Relaxed crystal structures

CrBTeO5 (P21/m), relaxed in r2SCAN+U:
{"group": "P2_1/m", "cell": {"a": 6.492, "b": 6.331, "c": 4.868, "beta": 107.06}, "sites": [["Cr", "2a", 0, 0, 0], ["Te", "2e", 0.4681, 0.25, -0.0707], ["B", "2e", 0.8678, 0.25, 0.4357], ["O", "2e", 0.0025, 0.25, 0.2636], ["O", "2e", -0.042, 0.25, 0.7301], ["O", "2e", 0.6484, 0.25, 0.3328], ["O", "4f", 0.3106, 0.0284, 0.0648]]}

CrSb3O6 (R3c), relaxed in r2SCAN+U:
{"group": "R3c", "cell": {"a": 14.708, "c": 5.211}, "sites": [["Cr", "6a", 0, 0, 0], ["Sb", "18b", 0.2052, 0.2389, 0.4088], ["O", "18b", 0.1076, 0.0993, 0.2542], ["O", "18b", 0.3507, 0.2543, 0.4103]]}

Cr2Nb4O13 (C2/m), relaxed in r2SCAN+U:
{"group": "C2/m", "cell": {"a": 12.571, "b": 3.861, "c": 10.438, "beta": 101.44}, "sites": [["Nb", "4i", 0.348, 0, 0.9731], ["Nb", "4i", 0.41, 0, 0.3604], ["Cr", "4i", 0.7154, 0, 0.39], ["O", "4i", 0.1842, 0, 1.0044], ["O", "4i", 0.8747, 0, 0.3817], ["O", "4i", 0.2492, 0, 0.4129], ["O", "2b", 0.5, 0, 0], ["O", "4i", 0.3836, 0, 0.1863], ["O", "4i", 0.6788, 0, 0.2015], ["O", "4i", 0.5619, 0, 0.4116]]}

Cr2Ta4O13 (C2/m), relaxed in r2SCAN+U:
{"group": "C2/m", "cell": {"a": 12.587, "b": 3.867, "c": 10.376, "beta": 101.5}, "sites": [["Ta", "4i", 0.3486, 0, 0.9771], ["Ta", "4i", 0.4086, 0, 0.3629], ["Cr", "4i", 0.7147, 0, 0.3879], ["O", "4i", 0.1843, 0, 0.0038], ["O", "4i", 0.8755, 0, 0.3815], ["O", "4i", 0.2501, 0, 0.4117], ["O", "2b", 0.5, 0, 0], ["O", "4i", 0.3831, 0, 0.1856], ["O", "4i", 0.6788, 0, 0.2009], ["O", "4i", 0.5619, 0, 0.4138]]}

Cr2Nb4O13 (Cm), relaxed in r2SCAN+U:
{"group": "Cm", "cell": {"a": 20.406, "b": 3.871, "c": 8.661, "beta": 133.35}, "sites": [["Cr", "2a", 0.2896, 0, 0.3145], ["Cr", "2a", 0.9081, 0, 0.335], ["Nb", "2a", 0.1002, 0, 0.3105], ["Nb", "2a", 0.9087, 0, 0.7063], ["Nb", "2a", 0.7402, 0, 0.7517], ["Nb", "2a", 0.1043, 0, 0.7257], ["O", "2a", 0.818, 0, 0.3719], ["O", "2a", 0.3879, 0, 0.3283], ["O", "2a", 0.6189, 0, 0.3894], ["O", "2a", 0.3932, 0, 0.6541], ["O", "2a", 0.2031, 0, 0.6843], ["O", "2a", 0.63, 0, 0.7242], ["O", "2a", 0.1918, 0, 0.3249], ["O", "2a", 0.8115, 0, 0.6899], ["O", "2a", 0.024, 0, 0.4036], ["O", "2a", 0.9964, 0, 0.6649], ["O", "2a", 0.0017, 0, 0.0081], ["O", "2a", 0.1928, 0, 0.0141], ["O", "2a", 0.8253, 0, 0.0301]]}

Cr2Nb4O13 (C2/m), relaxed in r2SCAN+U:
{"group": "C2/m", "cell": {"a": 16.332, "b": 3.84, "c": 9.266, "beta": 97.71}, "sites": [["Nb", "4i", 0.1062, 0, 0.1122], ["Cr", "4i", 0.1838, 0, 0.4406], ["Nb", "4i", 0.2243, 0, 0.771], ["O", "2a", 0, 0, 0], ["O", "4i", 0.2371, 0, 0.2418], ["O", "4i", 0.0846, 0, 0.2964], ["O", "4i", 0.2916, 0, 0.5713], ["O", "4i", 0.1399, 0, 0.6248], ["O", "4i", 0.3589, 0, 0.882], ["O", "4i", 0.1748, 0, 0.9338]]}

Cr2Nb4O13 (C2/m), relaxed in r2SCAN+U:
{"group": "C2/m", "cell": {"a": 12.411, "b": 3.871, "c": 10.532, "beta": 99.71}, "sites": [["Nb", "4i", 0.3562, 0, 0.0308], ["Cr", "4i", 0.4083, 0, 0.3902], ["Nb", "4i", 0.7093, 0, 0.3545], ["O", "4i", 0.1821, 0, 0.9952], ["O", "4i", 0.8729, 0, 0.3833], ["O", "4i", 0.2446, 0, 0.3999], ["O", "2b", 0.5, 0, 0], ["O", "4i", 0.3844, 0, 0.2013], ["O", "4i", 0.6722, 0, 0.1851], ["O", "4i", 0.5711, 0, 0.4183]]}
